Relaxed structures from a DFT study of the Si adatom on Si-terminated MnP-type IrSi(011)

They can include metastable forms and reference structures, such as a clean host or a free molecule. Learned potentials proposed many of the starting structures, and made any amorphous part.

A slab (Ir48Si57), relaxed in r2SCAN with the first 40 atoms held:
105
Lattice="11.0834 -7.0635 0 11.0834 7.0635 0 0 0 24" pbc="T T F"
Si 12.848 -5.222 6.5
Si 6.547 -1.69 6.5
Si 12.089 -1.69 6.5
Si 17.631 -1.69 6.5
Si 7.307 1.842 6.5
Si 12.848 1.842 6.5
Si 18.39 1.842 6.5
Si 12.089 5.373 6.5
Si 9.318 -3.769 7.579
Si 14.86 -3.769 7.579
Si 4.536 -0.238 7.579
Si 10.078 -0.238 7.579
Si 15.619 -0.238 7.579
Si 21.161 -0.238 7.579
Si 9.318 3.294 7.579
Si 14.86 3.294 7.579
Ir 11.091 -5.263 8.354
Ir 2.763 -1.732 8.354
Ir 8.305 -1.732 8.354
Ir 13.847 -1.732 8.354
Ir 19.388 -1.732 8.354
Ir 5.549 1.8 8.354
Ir 11.091 1.8 8.354
Ir 16.633 1.8 8.354
Ir 5.534 -2.229 8.613
Ir 11.076 -2.229 8.613
Ir 16.617 -2.229 8.613
Ir 2.779 1.302 8.613
Ir 8.32 1.302 8.613
Ir 13.862 1.302 8.613
Ir 19.404 1.302 8.613
Ir 11.076 4.834 8.613
Si 7.307 -3.723 9.388
Si 12.848 -3.723 9.388
Si 1.006 -0.192 9.388
Si 6.547 -0.192 9.388
Si 12.089 -0.192 9.388
Si 17.631 -0.192 9.388
Si 7.307 3.34 9.388
Si 12.848 3.34 9.388
Si 10.064 -5.762 10.522
Si 3.787 -2.227 10.53
Si 9.332 -2.217 10.529
Si 14.865 -2.212 10.518
Si 4.514 1.278 10.502
Si 10.076 1.303 10.53
Si 15.611 1.298 10.538
Si 9.32 4.838 10.529
Ir 5.527 3.312 11.168
Ir 11.076 -3.74 11.267
Ir 2.783 -0.209 11.275
Ir 8.332 -0.196 11.287
Ir 13.88 -0.217 11.331
Ir 19.411 -0.204 11.277
Ir 11.066 3.329 11.283
Ir 16.615 3.33 11.274
Ir 8.304 -4.208 11.481
Ir 13.839 -4.24 11.512
Ir 5.556 -0.653 11.511
Ir 11.107 -0.686 11.485
Ir 16.647 -0.692 11.52
Ir 13.843 2.85 11.485
Ir 8.294 2.86 11.482
Ir 11.096 6.375 11.476
Si 12.08 -5.728 12.295
Si 7.298 -2.179 12.313
Si 12.84 -2.201 12.337
Si 18.366 -2.193 12.336
Si 12.097 1.348 12.31
Si 6.575 1.365 12.304
Si 17.659 1.35 12.31
Si 12.834 4.878 12.306
Si 15.587 -4.042 13.264
Si 10.025 -4.087 13.446
Si 9.376 -0.571 13.469
Si 14.922 -0.591 13.506
Si 20.458 -0.553 13.459
Si 3.807 -0.544 13.458
Si 10.015 2.966 13.469
Si 15.572 2.969 13.465
Ir 13.797 1.47 14.145
Ir 5.604 -2.026 14.158
Ir 11.185 -2.035 14.164
Ir 8.232 1.475 14.157
Ir 19.351 1.496 14.164
Ir 11.144 5.023 14.153
Ir 16.669 -2.064 14.28
Ir 2.766 1.49 14.341
Ir 11.089 -6.108 14.381
Ir 8.35 -2.578 14.374
Ir 5.48 0.996 14.398
Ir 11.054 0.95 14.371
Ir 16.609 0.954 14.364
Ir 8.343 4.499 14.395
Ir 13.885 4.481 14.365
Ir 13.908 -2.618 14.528
Si 6.544 -4.066 14.919
Si 12.026 -4.065 14.942
Si 7.305 -0.54 14.931
Si 18.411 -0.525 14.943
Si 12.087 2.988 14.909
Si 1.767 -0.564 14.972
Si 12.856 -0.532 14.964
Si 6.622 2.997 15.015
Si 15.34 -4.236 15.757

A slab (Ir48Si57), relaxed in r2SCAN with the first 40 atoms held:
105
Lattice="11.0834 -7.0635 0 11.0834 7.0635 0 0 0 24" pbc="T T F"
Si 12.848 -5.222 6.5
Si 6.547 -1.69 6.5
Si 12.089 -1.69 6.5
Si 17.631 -1.69 6.5
Si 7.307 1.842 6.5
Si 12.848 1.842 6.5
Si 18.39 1.842 6.5
Si 12.089 5.373 6.5
Si 9.318 -3.769 7.579
Si 14.86 -3.769 7.579
Si 4.536 -0.238 7.579
Si 10.078 -0.238 7.579
Si 15.619 -0.238 7.579
Si 21.161 -0.238 7.579
Si 9.318 3.294 7.579
Si 14.86 3.294 7.579
Ir 11.091 -5.263 8.354
Ir 2.763 -1.732 8.354
Ir 8.305 -1.732 8.354
Ir 13.847 -1.732 8.354
Ir 19.388 -1.732 8.354
Ir 5.549 1.8 8.354
Ir 11.091 1.8 8.354
Ir 16.633 1.8 8.354
Ir 5.534 -2.229 8.613
Ir 11.076 -2.229 8.613
Ir 16.617 -2.229 8.613
Ir 2.779 1.302 8.613
Ir 8.32 1.302 8.613
Ir 13.862 1.302 8.613
Ir 19.404 1.302 8.613
Ir 11.076 4.834 8.613
Si 7.307 -3.723 9.388
Si 12.848 -3.723 9.388
Si 1.006 -0.192 9.388
Si 6.547 -0.192 9.388
Si 12.089 -0.192 9.388
Si 17.631 -0.192 9.388
Si 7.307 3.34 9.388
Si 12.848 3.34 9.388
Si 10.069 -5.774 10.527
Si 9.329 -2.259 10.52
Si 3.782 -2.239 10.529
Si 14.879 -2.247 10.516
Si 4.528 1.274 10.523
Si 10.069 1.284 10.517
Si 15.614 1.282 10.521
Si 9.332 4.816 10.522
Ir 8.313 -0.236 11.238
Ir 11.071 -3.748 11.305
Ir 2.779 -0.214 11.307
Ir 13.867 -0.217 11.265
Ir 19.409 -0.232 11.271
Ir 5.537 3.293 11.259
Ir 11.072 3.307 11.267
Ir 16.613 3.3 11.265
Ir 8.303 -4.243 11.474
Ir 13.849 -4.224 11.477
Ir 5.548 -0.715 11.476
Ir 11.085 -0.695 11.469
Ir 16.634 -0.713 11.472
Ir 8.308 2.817 11.468
Ir 13.845 2.833 11.47
Ir 11.096 6.366 11.484
Si 12.097 -5.735 12.302
Si 7.292 -2.217 12.286
Si 12.834 -2.196 12.266
Si 18.376 -2.221 12.291
Si 6.576 1.308 12.295
Si 12.12 1.323 12.275
Si 17.646 1.315 12.292
Si 12.833 4.847 12.31
Si 15.582 -4.193 13.437
Si 9.366 -0.632 13.413
Si 10.058 -4.194 13.497
Si 3.847 -0.653 13.472
Si 14.887 -0.648 13.462
Si 20.45 -0.643 13.457
Si 10.03 2.902 13.452
Si 15.572 2.895 13.45
Ir 11.146 -2.139 14.044
Ir 5.615 -2.126 14.136
Ir 16.677 -2.126 14.118
Ir 2.714 1.385 14.079
Ir 8.262 1.418 14.141
Ir 13.8 1.411 14.12
Ir 19.334 1.411 14.13
Ir 11.15 4.939 14.143
Ir 8.351 -2.654 14.329
Ir 13.873 -2.696 14.304
Ir 5.532 0.873 14.348
Ir 11.063 0.859 14.298
Ir 16.595 0.874 14.34
Ir 8.337 4.412 14.347
Ir 11.056 -6.211 14.353
Ir 13.888 4.403 14.365
Si 6.551 -4.154 14.909
Si 1.783 -0.625 14.926
Si 7.331 -0.621 14.911
Si 18.384 -0.621 14.907
Si 6.545 2.914 14.912
Si 12.084 2.894 14.911
Si 12.88 -0.584 15.034
Si 12.123 -4.229 15.075
Si 12.152 -2.328 16.37
